Relaxed structures: Nb2C

In Nb2C, every Nb atom was replaced by V, Zr, Hf or Ta. Each began in the structure of Nb2C, and the atoms and the lattice relaxed within its symmetry.

Nb2C (P-31m), relaxed in LDA (GPAW):
{"group": "P-31m", "cell": {"a": 5.342, "c": 4.887}, "sites": [["C", "1a", 0, 0, 0], ["C", "2d", "1/3", "2/3", 0.5], ["Nb", "6k", 0, 0.3365, 0.2504]]}

Nb2C (P-31m), relaxed in SOGGA11 (VASP):
{"group": "P-31m", "cell": {"a": 5.428, "c": 4.943}, "sites": [["C", "1a", 0, 0, 0], ["C", "2d", "1/3", "2/3", 0.5], ["Nb", "6k", 0, 0.3373, 0.2504]]}

Nb2C (P-31m), relaxed in AM05 (SIESTA):
{"group": "P-31m", "cell": {"a": 5.384, "c": 4.92}, "sites": [["C", "1a", 0, 0, 0], ["C", "2d", "1/3", "2/3", 0.5], ["Nb", "6k", 0, 0.3369, 0.25]]}

V2C (P-31m), relaxed in LDA (GPAW):
{"group": "P-31m", "cell": {"a": 4.921, "c": 4.462}, "sites": [["C", "1a", 0, 0, 0], ["C", "2d", "1/3", "2/3", 0.5], ["V", "6k", 0, 0.3398, 0.2464]]}

V2C (P-31m), relaxed in SOGGA11 (VASP):
{"group": "P-31m", "cell": {"a": 5.076, "c": 4.596}, "sites": [["C", "1a", 0, 0, 0], ["C", "2d", "1/3", "2/3", 0.5], ["V", "6k", 0, 0.34, 0.2469]]}

V2C (P-31m), relaxed in r2SCAN+SOC (our DFT code):
{"group": "P-31m", "cell": {"a": 4.993, "c": 4.502}, "sites": [["C", "1a", 0, 0, 0], ["C", "2d", "1/3", "2/3", 0.5], ["V", "6k", 0, 0.3418, 0.2438]]}

V2C (P-31m), relaxed in HSE06 (our DFT code):
{"group": "P-31m", "cell": {"a": 4.972, "c": 4.437}, "sites": [["C", "1a", 0, 0, 0], ["C", "2d", "1/3", "2/3", 0.5], ["V", "6k", 0, 0.3447, 0.2398]]}

V2C (P-31m), relaxed in AM05 (SIESTA):
{"group": "P-31m", "cell": {"a": 4.956, "c": 4.502}, "sites": [["C", "1a", 0, 0, 0], ["C", "2d", "1/3", "2/3", 0.5], ["V", "6k", 0, 0.3398, 0.2465]]}

Zr2C (P-31m), relaxed in SOGGA11 (VASP):
{"group": "P-31m", "cell": {"a": 5.755, "c": 5.368}, "sites": [["C", "1a", 0, 0, 0], ["C", "2d", "1/3", "2/3", 0.5], ["Zr", "6k", 0, 0.3321, 0.2596]]}

Zr2C (P-31m), relaxed in r2SCAN+SOC (our DFT code):
{"group": "P-31m", "cell": {"a": 5.74, "c": 5.37}, "sites": [["C", "1a", 0, 0, 0], ["C", "2d", "1/3", "2/3", 0.5], ["Zr", "6k", 0, 0.3321, 0.2574]]}

Zr2C (P-31m), relaxed in HSE06 (our DFT code):
{"group": "P-31m", "cell": {"a": 5.71, "c": 5.361}, "sites": [["C", "1a", 0, 0, 0], ["C", "2d", "1/3", "2/3", 0.5], ["Zr", "6k", 0, 0.3323, 0.2581]]}

Hf2C (P-31m), relaxed in r2SCAN (our DFT code):
{"group": "P-31m", "cell": {"a": 5.632, "c": 5.292}, "sites": [["C", "1a", 0, 0, 0], ["C", "2d", "1/3", "2/3", 0.5], ["Hf", "6k", 0, 0.3327, 0.2544]]}

Hf2C (P-31m), relaxed in PBEsol (our DFT code):
{"group": "P-31m", "cell": {"a": 5.588, "c": 5.26}, "sites": [["C", "1a", 0, 0, 0], ["C", "2d", "1/3", "2/3", 0.5], ["Hf", "6k", 0, 0.3327, 0.2543]]}

Hf2C (P-31m), relaxed in SOGGA11 (VASP):
{"group": "P-31m", "cell": {"a": 5.694, "c": 5.343}, "sites": [["C", "1a", 0, 0, 0], ["C", "2d", "1/3", "2/3", 0.5], ["Hf", "6k", 0, 0.3326, 0.2557]]}

Hf2C (P-31m), relaxed in r2SCAN+SOC (our DFT code):
{"group": "P-31m", "cell": {"a": 5.627, "c": 5.287}, "sites": [["C", "1a", 0, 0, 0], ["C", "2d", "1/3", "2/3", 0.5], ["Hf", "6k", 0, 0.3327, 0.2543]]}

Hf2C (P-31m), relaxed in HSE06 (our DFT code):
{"group": "P-31m", "cell": {"a": 5.63, "c": 5.307}, "sites": [["C", "1a", 0, 0, 0], ["C", "2d", "1/3", "2/3", 0.5], ["Hf", "6k", 0, 0.3327, 0.2544]]}

Ta2C (P-31m), relaxed in SOGGA11 (VASP):
{"group": "P-31m", "cell": {"a": 5.459, "c": 4.949}, "sites": [["C", "1a", 0, 0, 0], ["C", "2d", "1/3", "2/3", 0.5], ["Ta", "6k", 0, 0.3379, 0.2476]]}

Ta2C (P-31m), relaxed in r2SCAN+SOC (our DFT code):
{"group": "P-31m", "cell": {"a": 5.403, "c": 4.903}, "sites": [["C", "1a", 0, 0, 0], ["C", "2d", "1/3", "2/3", 0.5], ["Ta", "6k", 0, 0.3376, 0.2473]]}

Hf2C (P-31m), held on the lattice of Nb2C, relaxed in r2SCAN (our DFT code):
{"group": "P-31m", "cell": {"a": 5.431, "c": 4.948}, "sites": [["C", "1a", 0, 0, 0], ["C", "2d", "1/3", "2/3", 0.5], ["Hf", "6k", 0, 0.3331, 0.2508]]}

Hf2C (P-31m), held on the lattice of Nb2C, relaxed in PBEsol (our DFT code):
{"group": "P-31m", "cell": {"a": 5.387, "c": 4.924}, "sites": [["C", "1a", 0, 0, 0], ["C", "2d", "1/3", "2/3", 0.5], ["Hf", "6k", 0, 0.3333, 0.2504]]}

Hf2C (P-31m), held on the lattice of Nb2C, relaxed in SOGGA11 (VASP):
{"group": "P-31m", "cell": {"a": 5.428, "c": 4.943}, "sites": [["C", "1a", 0, 0, 0], ["C", "2d", "1/3", "2/3", 0.5], ["Hf", "6k", 0, 0.3332, 0.2506]]}

Hf2C (P-31m), held on the lattice of Nb2C, relaxed in r2SCAN+SOC (our DFT code):
{"group": "P-31m", "cell": {"a": 5.432, "c": 4.948}, "sites": [["C", "1a", 0, 0, 0], ["C", "2d", "1/3", "2/3", 0.5], ["Hf", "6k", 0, 0.3331, 0.2509]]}

Hf2C (P-31m), held on the lattice of Nb2C, relaxed in HSE06 (our DFT code):
{"group": "P-31m", "cell": {"a": 5.401, "c": 4.92}, "sites": [["C", "1a", 0, 0, 0], ["C", "2d", "1/3", "2/3", 0.5], ["Hf", "6k", 0, 0.333, 0.2506]]}
